Relaxed structures from a DFT study of the Si vacancy at the C core of the basal 90° Shockley partial in SiC (P63mc)

They can include metastable forms and reference structures, such as a clean host or a free molecule. Learned potentials proposed many of the starting structures, and made any amorphous part.

The defect in the dipole's cell (C448Si447, charge +2), relaxed in r2SCAN:
895
Lattice="19.5304 -20.1947 -1.4829 17.7455 20.1947 1.5496 0 0 12.3107" pbc="T T T"
Si 5.339 -2.249 -0.064
C 19.105 -17.97 -0.021
Si 20.9 -17.344 -0.017
C 20.984 -15.451 0.002
C 15.688 -15.425 -0.008
Si 17.461 -14.803 0
Si 22.774 -14.826 0.01
C 17.499 -12.909 0.019
C 22.814 -12.922 0.03
Si 15.736 -12.28 0.018
Si 21.04 -12.286 0.027
Si 26.389 -12.318 0.048
C 10.427 -10.412 0.029
C 15.736 -10.399 0.034
C 21.051 -10.391 0.042
Si 13.965 -9.788 0.032
Si 19.272 -9.761 0.042
C 8.646 -7.947 0.018
C 13.944 -7.907 0.046
Si 10.421 -7.374 0.038
C 31.812 -5.318 0.031
Si 6.931 -4.844 -0.01
Si 28.177 -4.575 0.037
C 7.026 -2.96 -0.036
C 33.738 -2.812 0.002
C 28.166 -2.601 0.002
Si 31.967 -2.15 -0.017
C 26.399 -10.402 0.053
Si 24.618 -9.749 0.051
C 19.248 -7.863 0.058
C 24.614 -7.832 0.064
C 29.972 -7.828 0.052
Si 15.7 -7.264 0.056
Si 21.022 -7.231 0.064
Si 26.398 -7.177 0.066
C 10.42 -5.518 0.059
C 15.646 -5.374 0.073
C 20.964 -5.338 0.082
C 26.381 -5.256 0.08
Si 12.147 -4.833 0.067
Si 17.397 -4.729 0.078
Si 22.735 -4.692 0.091
C 12.091 -2.938 0.094
C 17.275 -2.834 0.097
C 22.612 -2.798 0.12
Si 15.492 -2.216 0.094
Si 20.787 -2.186 0.11
Si 26.22 -2.074 0.131
C 15.264 -0.33 0.11
C 20.561 -0.303 0.128
Si 13.487 0.324 0.105
Si 18.758 0.325 0.112
Si 10.357 -2.383 0.182
Si 24.037 0.37 0.19
C 25.832 -0.219 0.298
C 9.965 -0.562 0.861
C 8.43 -0.514 1.247
C 29.62 -0.194 1.305
C 2.961 -0.317 1.445
Si 4.795 0.294 1.419
C 10.957 0.325 1.362
Si 31.41 0.385 1.43
Si 18.244 -17.333 1.519
C 23.659 -15.473 1.545
C 18.328 -15.442 1.537
Si 14.831 -14.779 1.534
Si 20.109 -14.812 1.543
C 7.769 -5.494 1.543
C 4.455 -2.868 1.487
C 30.998 -2.759 1.534
Si 7.893 -2.364 1.487
Si 2.723 -2.211 1.48
Si 34.671 -2.185 1.535
Si 29.206 -2.051 1.502
C 34.884 -0.291 1.498
Si 36.686 0.334 1.516
C 4.95 2.182 1.457
C 31.584 2.275 1.503
Si 6.78 2.767 1.462
Si 33.358 2.881 1.519
Si 28.162 3.02 1.527
C 6.824 4.669 1.503
C 28.175 4.87 1.544
Si 29.945 5.449 1.543
C 12.204 9.772 1.549
Si 10.428 10.437 1.543
C 15.8 12.309 1.534
C 21.1 12.288 1.544
Si 17.584 12.932 1.535
Si 22.869 12.89 1.548
Si 12.24 12.974 1.53
C 17.648 14.825 1.518
C 22.912 14.772 1.533
Si 14.099 15.485 1.51
Si 19.436 15.454 1.519
C 19.564 17.352 1.496
Si 17.815 17.996 1.489
C 25.488 -12.951 1.58
C 14.855 -12.894 1.554
C 20.151 -12.914 1.562
Si 13.09 -12.275 1.554
Si 18.382 -12.285 1.561
Si 23.711 -12.295 1.573
C 13.086 -10.404 1.57
C 18.387 -10.394 1.577
C 23.725 -10.391 1.586
Si 11.312 -9.811 1.571
Si 16.614 -9.768 1.577
Si 21.941 -9.755 1.585
Si 27.29 -9.75 1.595
C 11.301 -7.938 1.584
C 16.586 -7.875 1.593
C 21.926 -7.851 1.6
C 27.295 -7.822 1.601
Si 7.757 -7.358 1.551
Si 13.063 -7.32 1.584
Si 18.353 -7.244 1.599
Si 23.706 -7.21 1.606
Si 29.078 -7.171 1.59
C 13.031 -5.441 1.594
C 18.29 -5.354 1.617
C 23.661 -5.31 1.624
C 29.091 -5.237 1.578
Si 9.524 -4.973 1.572
Si 14.758 -4.748 1.607
Si 20.051 -4.713 1.624
Si 30.923 -4.66 1.566
Si 25.443 -4.645 1.629
C 9.544 -3.126 1.634
C 14.632 -2.838 1.623
C 19.922 -2.819 1.646
Si 12.852 -2.228 1.606
Si 18.117 -2.2 1.641
C 12.426 -0.273 1.573
C 10.602 1.866 1.579
C 15.927 2.204 1.628
C 21.24 2.231 1.637
C 26.425 2.391 1.637
Si 12.332 2.755 1.611
Si 17.697 2.84 1.626
Si 22.981 2.878 1.641
C 12.23 4.649 1.582
C 17.609 4.727 1.602
C 22.915 4.763 1.609
Si 8.629 5.272 1.552
Si 14.02 5.327 1.588
Si 19.376 5.367 1.603
Si 24.659 5.432 1.597
C 8.638 7.204 1.55
C 13.987 7.232 1.571
C 19.336 7.26 1.584
C 24.64 7.305 1.582
C 29.951 7.321 1.563
Si 12.202 7.861 1.563
Si 17.556 7.882 1.577
Si 22.865 7.895 1.583
Si 28.177 7.919 1.567
C 17.549 9.772 1.56
C 22.854 9.77 1.569
Si 15.774 10.407 1.552
Si 21.086 10.399 1.562
Si 26.394 10.378 1.573
C 25.345 -2.745 1.666
Si 23.48 -2.156 1.664
C 17.894 -0.315 1.653
C 23.207 -0.277 1.715
Si 16.083 0.314 1.655
Si 21.407 0.34 1.672
Si 26.617 0.545 1.881
Si 28.829 0.548 2.808
C 5.676 -0.357 2.942
Si 7.567 0.221 2.883
C 7.051 -2.933 3.049
Si 5.347 -2.242 3.018
C 32.239 -0.263 2.983
Si 2.079 0.323 2.982
Si 34.037 0.349 3.031
C 7.692 2.106 2.989
C 2.245 2.213 3.001
C 29.004 2.395 3.044
Si 4.055 2.828 2.999
Si 30.764 2.942 3.049
Si 5.929 5.332 3.042
C 16.9 17.364 3.03
C 19.106 -17.97 3.056
Si 20.901 -17.345 3.06
C 20.985 -15.452 3.08
C 15.688 -15.425 3.07
Si 17.461 -14.803 3.078
Si 22.775 -14.826 3.087
C 17.498 -12.909 3.096
C 22.815 -12.923 3.107
Si 15.736 -12.279 3.096
Si 21.04 -12.287 3.105
Si 26.39 -12.321 3.123
C 10.426 -10.411 3.107
C 15.735 -10.397 3.112
C 21.051 -10.391 3.12
C 26.4 -10.403 3.13
Si 13.964 -9.786 3.113
Si 19.272 -9.761 3.119
Si 24.619 -9.75 3.129
C 8.649 -7.939 3.096
C 13.94 -7.902 3.128
C 19.248 -7.863 3.135
C 24.614 -7.833 3.142
C 29.971 -7.829 3.129
Si 10.421 -7.361 3.124
Si 15.697 -7.261 3.132
Si 21.021 -7.231 3.141
Si 26.398 -7.178 3.143
C 10.419 -5.469 3.145
C 15.636 -5.37 3.149
C 31.812 -5.318 3.108
Si 12.2 -4.879 3.14
Si 6.943 -4.829 3.076
Si 28.177 -4.575 3.114
C 33.738 -2.812 3.079
C 28.166 -2.601 3.08
Si 31.967 -2.15 3.06
C 34.206 2.239 3.057
Si 9.547 2.615 3.099
C 9.545 4.568 3.081
C 14.922 4.701 3.134
C 20.269 4.738 3.146
C 25.541 4.834 3.137
C 30.809 4.817 3.077
Si 11.318 5.28 3.115
Si 16.702 5.352 3.136
Si 22.026 5.383 3.144
Si 27.297 5.466 3.094
C 11.308 7.203 3.101
C 16.665 7.249 3.117
C 21.992 7.27 3.125
C 27.292 7.33 3.104
Si 9.531 7.858 3.087
Si 14.879 7.868 3.11
Si 20.216 7.885 3.12
Si 25.517 7.913 3.117
C 9.536 9.78 3.081
C 14.879 9.767 3.092
C 20.206 9.771 3.104
C 25.509 9.779 3.114
Si 13.102 10.414 3.085
Si 18.436 10.405 3.096
Si 23.733 10.385 3.106
C 13.126 12.326 3.071
C 18.459 12.301 3.077
C 23.736 12.262 3.092
Si 14.919 12.944 3.069
Si 20.234 12.921 3.079
C 14.977 14.84 3.052
C 20.296 14.812 3.062
Si 22.073 15.428 3.065
Si 16.779 15.466 3.052
C 20.963 -5.338 3.159
C 26.381 -5.257 3.157
Si 17.388 -4.725 3.156
Si 22.734 -4.692 3.169
C 12.142 -2.968 3.154
Si 10.388 -2.894 3.18
C 17.251 -2.83 3.172
C 22.611 -2.798 3.197
Si 15.453 -2.214 3.174
Si 20.784 -2.185 3.187
Si 26.22 -2.074 3.208
C 15.147 -0.335 3.172
C 20.557 -0.302 3.205
Si 13.274 0.292 3.192
Si 18.751 0.324 3.189
C 13.218 2.168 3.176
C 18.595 2.215 3.167
C 23.86 2.262 3.186
Si 15.006 2.813 3.164
Si 20.351 2.852 3.17
Si 25.565 2.971 3.174
Si 24.039 0.371 3.268
C 25.833 -0.219 3.376
C 8.36 -0.446 4.42
C 29.62 -0.194 4.383
C 2.938 -0.317 4.514
Si 4.757 0.297 4.485
Si 31.411 0.385 4.507
C 4.941 2.183 4.532
Si 6.771 2.773 4.544
C 18.015 19.892 4.536
Si 18.245 -17.334 4.596
C 23.659 -15.472 4.623
C 18.329 -15.442 4.614
Si 14.831 -14.779 4.612
Si 20.109 -14.813 4.621
C 14.855 -12.894 4.631
C 20.151 -12.914 4.64
Si 13.089 -12.275 4.633
Si 18.382 -12.284 4.639
C 13.085 -10.403 4.648
Si 11.311 -9.809 4.648
Si 7.765 -7.349 4.632
C 7.785 -5.479 4.622
Si 30.923 -4.66 4.644
C 4.449 -2.87 4.558
C 30.999 -2.759 4.612
Si 7.926 -2.306 4.574
Si 2.717 -2.212 4.553
Si 34.671 -2.185 4.612
Si 29.207 -2.051 4.58
C 34.884 -0.292 4.576
Si 36.686 0.333 4.592
C 31.585 2.275 4.581
Si 33.359 2.881 4.597
Si 28.162 3.021 4.605
C 6.822 4.671 4.58
C 28.175 4.871 4.622
Si 8.63 5.262 4.62
Si 29.945 5.45 4.621
C 8.64 7.198 4.621
C 13.982 7.226 4.65
C 29.951 7.322 4.64
Si 12.199 7.859 4.639
Si 28.177 7.92 4.645
C 12.203 9.771 4.625
C 17.548 9.77 4.636
C 22.855 9.771 4.648
Si 10.427 10.435 4.619
Si 15.774 10.406 4.628
Si 21.087 10.4 4.64
C 15.8 12.308 4.611
C 21.104 12.291 4.622
Si 17.583 12.932 4.612
Si 22.873 12.894 4.627
Si 12.24 12.974 4.607
C 17.647 14.825 4.595
C 22.922 14.78 4.611
Si 14.099 15.485 4.587
Si 19.436 15.454 4.595
C 19.563 17.351 4.57
Si 17.814 17.996 4.564
C 25.489 -12.948 4.658
Si 23.711 -12.294 4.651
C 18.387 -10.394 4.654
C 23.725 -10.391 4.664
Si 16.613 -9.767 4.654
Si 21.941 -9.755 4.662
Si 27.289 -9.749 4.672
C 11.299 -7.937 4.661
C 16.585 -7.874 4.669
C 21.926 -7.851 4.677
C 27.294 -7.821 4.679
Si 13.059 -7.314 4.674
Si 18.351 -7.243 4.675
Si 23.706 -7.209 4.683
Si 29.078 -7.171 4.667
C 13.023 -5.433 4.699
C 18.287 -5.353 4.692
C 23.661 -5.31 4.701
C 29.091 -5.237 4.655
Si 9.535 -4.934 4.72
Si 14.757 -4.754 4.697
Si 20.049 -4.712 4.7
Si 25.443 -4.645 4.706
C 14.623 -2.859 4.713
C 19.917 -2.819 4.72
C 25.345 -2.745 4.744
Si 12.837 -2.267 4.736
Si 18.107 -2.2 4.712
Si 23.48 -2.155 4.74
C 12.358 -0.427 4.725
C 17.871 -0.316 4.716
Si 16.042 0.306 4.71
Si 21.408 0.34 4.747
C 10.422 2.024 4.697
C 15.918 2.196 4.7
C 21.241 2.231 4.713
C 26.425 2.391 4.715
Si 12.254 2.734 4.698
Si 17.689 2.835 4.699
Si 22.982 2.878 4.718
C 12.211 4.642 4.666
C 17.604 4.722 4.678
C 22.916 4.763 4.687
Si 14.005 5.317 4.668
Si 19.372 5.365 4.679
Si 24.659 5.432 4.675
C 19.334 7.258 4.66
C 24.639 7.305 4.659
Si 17.554 7.879 4.654
Si 22.865 7.895 4.661
Si 26.396 10.381 4.651
C 9.59 -3.04 4.756
C 23.207 -0.277 4.791
Si 10.228 0.142 4.99
Si 26.618 0.545 4.959
Si 28.83 0.548 5.885
C 5.58 -0.356 6.02
Si 7.394 0.229 5.953
C 19.106 -17.971 6.135
Si 20.9 -17.345 6.14
C 15.688 -15.425 6.147
Si 6.934 -4.838 6.148
C 7.034 -2.96 6.098
Si 5.334 -2.252 6.09
Si 31.968 -2.15 6.138
C 32.239 -0.263 6.061
Si 2.074 0.322 6.063
Si 34.038 0.348 6.109
C 7.649 2.113 6.096
C 2.243 2.212 6.08
C 34.206 2.239 6.134
C 29.005 2.395 6.122
Si 4.052 2.829 6.08
Si 30.765 2.942 6.127
Si 5.928 5.335 6.122
C 13.125 12.326 6.148
Si 14.918 12.944 6.146
C 14.977 14.84 6.129
C 20.294 14.811 6.138
Si 22.07 15.428 6.141
Si 16.779 15.466 6.129
C 16.9 17.364 6.107
C 20.985 -15.452 6.158
Si 17.462 -14.803 6.155
Si 22.775 -14.826 6.166
C 17.498 -12.909 6.174
C 22.815 -12.922 6.185
Si 15.736 -12.279 6.173
Si 21.041 -12.287 6.183
Si 26.386 -12.313 6.204
C 10.426 -10.41 6.184
C 15.735 -10.397 6.189
C 21.051 -10.391 6.197
C 26.398 -10.399 6.209
Si 13.964 -9.785 6.192
Si 19.272 -9.761 6.196
Si 24.617 -9.747 6.206
C 8.646 -7.945 6.174
C 13.941 -7.903 6.209
C 19.248 -7.863 6.211
C 24.614 -7.831 6.219
C 29.971 -7.828 6.207
Si 10.417 -7.362 6.205
Si 15.698 -7.263 6.212
Si 21.021 -7.23 6.218
Si 26.398 -7.177 6.221
C 10.413 -5.5 6.235
C 15.64 -5.375 6.231
C 20.963 -5.338 6.235
C 26.381 -5.256 6.235
C 31.812 -5.318 6.186
Si 12.144 -4.826 6.244
Si 17.39 -4.728 6.234
Si 22.734 -4.692 6.245
Si 28.178 -4.575 6.192
C 17.257 -2.833 6.249
C 33.738 -2.812 6.157
C 28.166 -2.601 6.158
C 15.17 -0.34 6.248
C 13.204 2.152 6.235
C 18.594 2.214 6.239
Si 9.501 2.695 6.217
Si 14.996 2.808 6.23
Si 20.35 2.852 6.245
C 9.521 4.615 6.188
C 14.92 4.698 6.21
C 20.268 4.738 6.222
C 25.541 4.834 6.215
C 30.809 4.817 6.155
Si 11.313 5.292 6.197
Si 16.7 5.349 6.211
Si 22.025 5.383 6.221
Si 27.297 5.467 6.171
C 11.307 7.211 6.18
C 16.664 7.247 6.194
C 21.991 7.27 6.202
C 27.292 7.33 6.182
Si 9.529 7.859 6.165
Si 14.88 7.87 6.185
Si 20.216 7.885 6.196
Si 25.517 7.914 6.194
C 9.534 9.781 6.158
C 14.879 9.768 6.168
C 20.206 9.77 6.18
C 25.51 9.78 6.19
Si 13.102 10.415 6.162
Si 18.436 10.405 6.172
Si 23.736 10.389 6.184
C 18.459 12.301 6.154
C 23.742 12.269 6.169
Si 20.233 12.921 6.157
C 12.08 -2.938 6.28
C 22.61 -2.798 6.273
Si 15.461 -2.221 6.251
Si 20.783 -2.186 6.261
Si 26.22 -2.074 6.286
C 20.554 -0.303 6.275
Si 13.306 0.263 6.266
Si 18.746 0.323 6.253
Si 24.039 0.371 6.344
C 23.86 2.262 6.263
Si 25.565 2.971 6.252
Si 10.334 -2.394 6.363
C 25.833 -0.219 6.453
C 9.81 -0.581 6.714
C 8.276 -0.56 7.353
C 29.62 -0.194 7.46
C 4.446 -2.874 7.637
Si 7.875 -2.391 7.649
Si 2.714 -2.213 7.633
C 2.926 -0.318 7.603
Si 4.737 0.298 7.579
Si 31.411 0.385 7.585
C 4.929 2.186 7.62
Si 6.756 2.782 7.633
C 19.562 17.351 7.647
Si 17.813 17.996 7.642
C 18.012 19.891 7.615
Si 18.244 -17.334 7.675
C 23.657 -15.471 7.705
C 18.328 -15.442 7.692
Si 14.831 -14.779 7.689
Si 20.109 -14.813 7.699
C 14.855 -12.894 7.709
C 20.151 -12.914 7.718
C 25.488 -12.945 7.739
Si 13.089 -12.275 7.71
Si 18.382 -12.285 7.716
Si 23.71 -12.293 7.73
C 13.085 -10.405 7.726
C 18.388 -10.395 7.732
C 23.724 -10.39 7.742
Si 11.312 -9.809 7.727
Si 16.614 -9.768 7.732
Si 21.941 -9.754 7.74
C 11.3 -7.94 7.74
C 16.587 -7.876 7.747
Si 7.762 -7.349 7.708
Si 13.056 -7.306 7.749
Si 29.078 -7.171 7.745
C 7.778 -5.486 7.698
C 29.091 -5.236 7.733
Si 30.923 -4.66 7.722
C 30.999 -2.759 7.689
Si 34.671 -2.185 7.691
Si 29.207 -2.05 7.657
C 34.885 -0.292 7.655
Si 36.687 0.333 7.673
C 31.585 2.275 7.658
Si 33.359 2.88 7.675
Si 28.162 3.02 7.682
C 6.815 4.681 7.666
C 12.232 4.671 7.743
C 28.175 4.87 7.699
Si 8.618 5.291 7.713
Si 14.018 5.334 7.744
Si 29.945 5.449 7.698
C 8.635 7.215 7.706
C 13.988 7.237 7.727
C 19.335 7.259 7.737
C 24.64 7.305 7.736
C 29.951 7.321 7.718
Si 12.202 7.865 7.717
Si 17.555 7.88 7.729
Si 22.865 7.896 7.737
Si 28.177 7.92 7.722
C 12.204 9.775 7.703
C 17.548 9.771 7.712
C 22.855 9.771 7.724
Si 10.427 10.436 7.697
Si 15.774 10.408 7.705
Si 21.086 10.399 7.716
Si 26.394 10.38 7.73
C 15.799 12.309 7.688
C 21.101 12.288 7.699
Si 17.583 12.932 7.689
Si 22.87 12.891 7.705
Si 12.24 12.974 7.684
C 17.647 14.826 7.672
C 22.914 14.773 7.687
Si 14.099 15.485 7.665
Si 19.435 15.453 7.672
Si 27.289 -9.747 7.751
C 21.925 -7.85 7.755
C 27.294 -7.82 7.757
Si 18.353 -7.244 7.753
Si 23.705 -7.209 7.761
C 13.02 -5.427 7.772
C 18.291 -5.355 7.769
C 23.661 -5.31 7.778
Si 9.537 -4.918 7.781
Si 14.756 -4.757 7.775
Si 20.052 -4.713 7.777
Si 25.443 -4.645 7.784
C 9.551 -3.086 7.85
C 14.647 -2.861 7.797
C 19.923 -2.82 7.796
C 25.344 -2.745 7.821
Si 12.874 -2.265 7.822
Si 18.117 -2.202 7.787
Si 23.48 -2.156 7.817
C 17.891 -0.317 7.789
Si 16.076 0.309 7.78
Si 21.406 0.339 7.821
C 10.499 2.089 7.796
C 15.922 2.199 7.768
C 21.241 2.23 7.788
C 26.425 2.391 7.793
Si 12.294 2.777 7.774
Si 17.693 2.837 7.771
Si 22.981 2.878 7.794
C 17.607 4.724 7.754
C 22.915 4.763 7.763
Si 19.375 5.366 7.755
Si 24.659 5.432 7.752
C 12.551 -0.382 7.882
C 23.206 -0.278 7.867
Si 26.617 0.545 8.036
Si 10.709 0.206 8.061
Si 7.485 0.213 8.982
Si 28.829 0.548 8.963
C 5.627 -0.357 9.083
C 32.239 -0.263 9.139
Si 2.074 0.322 9.149
C 19.104 -17.97 9.214
Si 20.899 -17.345 9.22
C 20.984 -15.452 9.237
C 15.688 -15.425 9.225
Si 17.461 -14.803 9.233
Si 22.773 -14.825 9.245
Si 6.93 -4.851 9.227
C 7.013 -2.976 9.196
C 33.739 -2.812 9.235
C 28.166 -2.601 9.235
Si 5.331 -2.251 9.169
Si 31.968 -2.15 9.216
Si 34.038 0.348 9.187
C 7.684 2.109 9.155
C 2.241 2.213 9.162
C 34.206 2.239 9.212
C 29.005 2.395 9.2
Si 4.049 2.83 9.164
Si 30.764 2.942 9.204
C 30.809 4.817 9.232
Si 5.925 5.338 9.205
Si 27.296 5.466 9.249
Si 9.529 7.866 9.247
C 9.534 9.785 9.238
C 14.88 9.773 9.246
Si 13.103 10.417 9.24
Si 18.436 10.405 9.249
C 13.125 12.327 9.226
C 18.457 12.301 9.231
C 23.738 12.264 9.247
Si 14.919 12.945 9.224
Si 20.232 12.919 9.234
C 14.977 14.841 9.207
C 20.292 14.81 9.216
Si 22.069 15.423 9.22
Si 16.779 15.466 9.207
C 16.9 17.364 9.185
C 17.499 -12.909 9.252
C 22.814 -12.922 9.264
Si 15.736 -12.28 9.251
Si 21.04 -12.286 9.261
Si 26.387 -12.314 9.283
C 10.426 -10.413 9.261
C 15.736 -10.398 9.267
C 21.051 -10.391 9.275
C 26.399 -10.399 9.287
Si 13.964 -9.785 9.268
Si 19.272 -9.761 9.274
Si 24.618 -9.747 9.284
C 8.646 -7.945 9.251
C 13.942 -7.903 9.283
C 19.248 -7.863 9.289
C 24.614 -7.831 9.297
C 29.971 -7.827 9.285
Si 10.418 -7.358 9.281
Si 15.7 -7.264 9.289
Si 21.022 -7.231 9.296
Si 26.397 -7.177 9.299
C 10.412 -5.5 9.311
C 15.645 -5.378 9.307
C 20.964 -5.338 9.313
C 26.381 -5.256 9.313
C 31.813 -5.318 9.264
Si 12.143 -4.826 9.313
Si 17.396 -4.73 9.312
Si 22.735 -4.692 9.323
Si 28.177 -4.575 9.27
C 17.276 -2.836 9.329
Si 15.492 -2.222 9.329
Si 20.786 -2.186 9.339
C 15.261 -0.335 9.341
Si 18.756 0.324 9.332
C 13.25 2.176 9.315
C 18.596 2.215 9.315
C 23.859 2.261 9.341
Si 9.533 2.71 9.279
Si 15.028 2.829 9.307
Si 20.352 2.852 9.321
Si 25.564 2.971 9.329
C 9.528 4.627 9.268
C 14.935 4.714 9.287
C 20.27 4.739 9.299
C 25.54 4.834 9.292
Si 11.32 5.306 9.272
Si 16.711 5.359 9.289
Si 22.027 5.383 9.298
C 11.309 7.22 9.258
C 16.669 7.254 9.272
C 21.992 7.27 9.279
C 27.291 7.329 9.259
Si 14.885 7.877 9.262
Si 20.217 7.885 9.274
Si 25.516 7.913 9.272
C 20.206 9.77 9.257
C 25.509 9.778 9.268
Si 23.735 10.387 9.262
C 12.085 -2.936 9.351
C 22.612 -2.798 9.351
Si 10.327 -2.411 9.411
Si 26.219 -2.074 9.363
C 20.56 -0.303 9.354
Si 13.466 0.293 9.35
Si 24.037 0.37 9.422
C 25.831 -0.219 9.531
C 9.903 -0.582 9.756
C 8.341 -0.543 10.418
C 29.62 -0.194 10.538
C 4.446 -2.871 10.718
Si 7.89 -2.379 10.716
Si 2.717 -2.212 10.713
Si 29.206 -2.05 10.735
C 2.95 -0.317 10.681
C 34.884 -0.292 10.734
Si 4.778 0.295 10.651
Si 31.411 0.385 10.663
C 4.944 2.183 10.695
C 31.585 2.275 10.736
Si 6.776 2.77 10.699
C 6.822 4.672 10.742
Si 14.099 15.485 10.743
C 19.562 17.351 10.728
Si 17.813 17.996 10.721
C 18.012 19.891 10.698
Si 18.243 -17.333 10.752
C 23.658 -15.473 10.78
C 18.328 -15.442 10.77
Si 14.831 -14.779 10.767
Si 20.108 -14.812 10.777
C 14.855 -12.895 10.787
C 20.15 -12.913 10.795
C 25.488 -12.949 10.815
Si 13.09 -12.277 10.787
Si 18.382 -12.284 10.794
Si 23.71 -12.294 10.807
C 13.087 -10.408 10.802
C 18.388 -10.394 10.81
C 23.724 -10.39 10.819
Si 11.313 -9.813 10.802
Si 16.614 -9.768 10.809
Si 21.941 -9.754 10.818
Si 27.29 -9.748 10.828
C 11.304 -7.947 10.813
C 16.588 -7.876 10.825
C 21.926 -7.85 10.833
C 27.294 -7.82 10.835
Si 7.764 -7.348 10.785
Si 13.058 -7.308 10.822
Si 18.354 -7.245 10.831
Si 23.705 -7.209 10.839
Si 29.078 -7.17 10.823
C 7.783 -5.482 10.778
C 13.024 -5.428 10.843
C 18.293 -5.355 10.848
C 29.091 -5.236 10.811
Si 14.762 -4.759 10.847
Si 30.923 -4.66 10.799
C 30.998 -2.759 10.767
Si 34.671 -2.185 10.769
Si 36.687 0.333 10.752
Si 12.34 2.809 10.846
Si 33.359 2.881 10.752
Si 28.162 3.02 10.76
C 12.244 4.687 10.817
C 17.613 4.729 10.833
C 22.915 4.763 10.842
C 28.174 4.87 10.777
Si 8.625 5.282 10.793
Si 14.03 5.346 10.82
Si 19.379 5.369 10.834
Si 24.659 5.432 10.83
Si 29.945 5.449 10.776
C 8.637 7.211 10.788
C 13.992 7.244 10.804
C 19.337 7.261 10.816
C 24.639 7.304 10.814
C 29.951 7.32 10.796
Si 12.204 7.867 10.796
Si 17.558 7.884 10.808
Si 22.865 7.896 10.815
Si 28.177 7.919 10.799
C 12.204 9.776 10.782
C 17.549 9.773 10.791
C 22.854 9.77 10.802
Si 10.427 10.438 10.776
Si 15.775 10.409 10.784
Si 21.086 10.398 10.795
Si 26.395 10.381 10.807
C 15.799 12.31 10.767
C 21.099 12.286 10.777
Si 17.583 12.932 10.767
Si 22.868 12.888 10.782
Si 12.241 12.975 10.763
C 17.647 14.825 10.75
C 22.91 14.767 10.766
Si 19.435 15.453 10.751
C 23.661 -5.31 10.857
Si 9.542 -4.908 10.85
Si 20.054 -4.714 10.856
Si 25.443 -4.645 10.862
C 9.565 -3.059 10.938
C 14.661 -2.862 10.868
C 19.929 -2.82 10.877
C 25.344 -2.745 10.899
Si 12.894 -2.27 10.875
Si 18.128 -2.202 10.869
Si 23.48 -2.156 10.896
C 12.649 -0.373 10.923
C 17.914 -0.316 10.878
C 23.205 -0.278 10.946
Si 16.119 0.317 10.872
Si 21.405 0.339 10.902
C 10.546 2.098 10.857
C 15.942 2.206 10.85
C 21.239 2.23 10.868
C 26.424 2.391 10.87
Si 17.706 2.843 10.852
Si 22.98 2.877 10.873
Si 10.895 0.266 10.985
Si 26.617 0.545 11.114
Si 28.829 0.548 12.041
Si 7.545 0.21 12.074
C 5.671 -0.361 12.168
C 32.238 -0.263 12.216
Si 2.086 0.322 12.224
C 7.703 2.099 12.228
C 2.246 2.213 12.237
Si 4.055 2.827 12.237
Si 34.036 0.349 12.265
C 34.205 2.239 12.29
C 29.004 2.395 12.277
Si 30.764 2.942 12.282
C 9.542 4.597 12.348
C 30.809 4.817 12.31
Si 5.928 5.333 12.279
Si 27.297 5.466 12.327
C 11.31 7.213 12.336
C 16.671 7.256 12.35
C 27.292 7.329 12.337
Si 9.53 7.863 12.325
Si 14.884 7.875 12.343
Si 25.516 7.912 12.35
C 9.536 9.783 12.315
C 14.88 9.772 12.326
C 20.206 9.77 12.336
C 25.509 9.777 12.346
Si 13.103 10.417 12.319
Si 18.436 10.405 12.328
Si 23.735 10.387 12.339
C 13.126 12.327 12.304
C 18.457 12.301 12.31
C 23.74 12.265 12.325
Si 14.919 12.945 12.303
Si 20.232 12.92 12.312
C 14.977 14.841 12.286
C 20.292 14.81 12.295
Si 22.068 15.425 12.297
Si 16.779 15.466 12.286
C 16.901 17.364 12.264
C 13.274 2.193 12.383
C 18.596 2.216 12.4
C 23.859 2.262 12.419
Si 9.556 2.666 12.355
Si 15.043 2.838 12.385
Si 20.352 2.853 12.403
Si 25.564 2.971 12.407
C 14.94 4.718 12.365
C 20.27 4.739 12.379
C 25.54 4.834 12.37
Si 11.324 5.296 12.352
Si 16.715 5.362 12.368
Si 22.027 5.383 12.377
C 21.992 7.27 12.357
Si 20.217 7.885 12.353
C 18.019 19.892 13.774
